Relaxed point defects in Ca2V2O7 (P-1)

Each is one defect in a periodic cell, named by the atoms that it adds and removes. Nearby atoms may have rearranged, and its site needn't be the most stable one. Unless it was free, the lattice is the bulk crystal's, which may come from another functional.

V in place of one Ca atom (Ca11O42V13, charge +3), loosely relaxed in r2SCAN:
66
Lattice="2.2141 -6.7658 6.3031 -2.6831 7.0051 6.2994 -7.5437 -6.8886 -0.0021" pbc="T T T"
O -2.596 -3.579 1.109
O -4.263 -5.953 1.508
Ca -4.934 -3.734 1.507
V -1.382 -2.419 1.453
O -2 -0.877 2.049
V -3.793 -0.337 2.128
V -5.136 -7.227 2.157
O -6.684 -6.242 2.368
O -6.938 -3.04 2.504
O -0.172 -3.041 2.469
O -1.134 1.476 3.494
O -2.004 -5.296 3.618
O -4.335 -3.745 3.798
O -5.641 -7.702 3.957
V -7.094 -6.597 4.119
O -3.464 -0.928 4.062
V -6.343 0.568 4.244
V -3.022 -4.347 4.662
V -2.109 2.245 4.651
O -1.213 -7.631 4.766
Ca -6.375 -3.147 4.774
Ca 0.33 -2.908 4.779
O -0.787 -0.788 4.78
O -6.845 -0.88 4.931
Ca -9.238 -1.062 5.104
Ca -3.493 -7.801 5.229
O -6.545 -5.486 5.21
O 0.097 -5.211 5.28
O -5.507 1.546 5.309
O -2.204 -2.922 5.441
O -2.964 -10.13 5.458
O -8.676 -3.48 5.452
V -2.61 -0.95 5.494
O -2.624 0.889 5.748
O -3.609 -5.391 5.863
O -3.482 4.906 6.207
O -4.11 -1.19 6.662
O -5.253 -7.929 6.815
O 0.609 -3.26 7.137
O -5.934 -3.335 7.161
O -8.268 -1.311 7.296
O -1.575 -1.174 7.302
O -2.279 -8.151 7.358
Ca -5.354 -5.659 7.413
Ca 1.158 -5.562 7.39
Ca -4.67 1.145 7.476
O -1.23 -5.655 7.689
O -7.625 -5.73 7.848
Ca -8.381 -3.581 7.834
Ca -1.678 -3.433 7.855
V -4.966 -2.143 7.922
V -5.952 -8.979 7.963
V -1.087 -0.027 8.47
O -2.637 0.928 8.599
O -3.789 -2.922 8.849
O -5.98 -1.116 8.89
O -6.979 -8.059 9.026
O -3.236 -6.481 9.111
O -5.58 -5.33 9.901
O -7.865 -3.58 10.148
O -1.167 -3.739 10.17
O -1.408 -0.247 10.261
V -3.023 0.665 10.436
V -6.618 -4.327 10.999
Ca -3.113 -2.839 11.232
O -7.222 -5.382 12.167

V in place of one Ca atom (Ca11O42V13, charge +2, atomic moments summing to 1 μB), loosely relaxed in r2SCAN:
66
Lattice="2.2141 -6.7658 6.3031 -2.6831 7.0051 6.2994 -7.5437 -6.8886 -0.0021" pbc="T T T"
O -2.602 -3.581 1.103
V -1.379 -2.43 1.439
Ca -4.925 -3.761 1.516
O -1.977 -0.882 2.019
V -5.11 -7.229 2.164
V -3.783 -0.346 2.167
O -6.646 -6.209 2.368
O -0.171 -3.054 2.46
O -6.935 -3.041 2.495
O -1.102 1.487 3.505
O -1.992 -5.334 3.616
O -4.331 -3.775 3.8
O -5.629 -7.687 3.956
O -3.487 -0.9 4.042
V -7.085 -6.565 4.122
V -3.011 -4.374 4.664
V -2.104 2.267 4.658
O -1.203 -7.65 4.794
Ca -6.354 -3.134 4.783
Ca 0.297 -2.912 4.771
O -0.751 -0.764 4.783
O -6.864 -0.878 4.892
Ca -9.239 -1.084 5.1
Ca -3.494 -7.809 5.227
O -6.514 -5.47 5.223
O 0.102 -5.229 5.295
O -5.55 1.563 5.283
O -8.649 -3.447 5.447
O -2.179 -2.995 5.433
O -2.984 -10.136 5.464
V -2.574 -0.942 5.471
O -2.669 1.03 5.778
O -3.6 -5.426 5.865
O -3.473 4.874 6.191
O -4.18 -1.168 6.732
O -5.254 -7.924 6.814
O 0.609 -3.255 7.129
O -5.949 -3.338 7.158
O -8.274 -1.302 7.3
O -1.587 -1.172 7.294
O -2.28 -8.165 7.405
Ca -5.357 -5.646 7.397
Ca 1.166 -5.556 7.422
Ca -4.621 1.142 7.41
O -1.213 -5.656 7.735
O -7.632 -5.734 7.847
Ca -8.376 -3.578 7.813
Ca -1.703 -3.44 7.843
O -6.903 1.039 7.806
V -4.983 -2.139 7.941
V -5.951 -8.978 7.959
V -1.096 -0.03 8.468
O -2.636 0.923 8.613
O -3.79 -2.932 8.854
O -6.024 -1.152 8.948
O -6.977 -8.056 9.018
O -3.269 -6.444 9.074
O -5.614 -5.325 9.884
O -1.153 -3.706 10.147
O -7.893 -3.593 10.157
O -1.409 -0.259 10.26
V -3.032 0.654 10.45
V -4.153 -6.189 10.514
V -6.638 -4.333 11.002
Ca -3.096 -2.855 11.204
O -7.229 -5.391 12.173
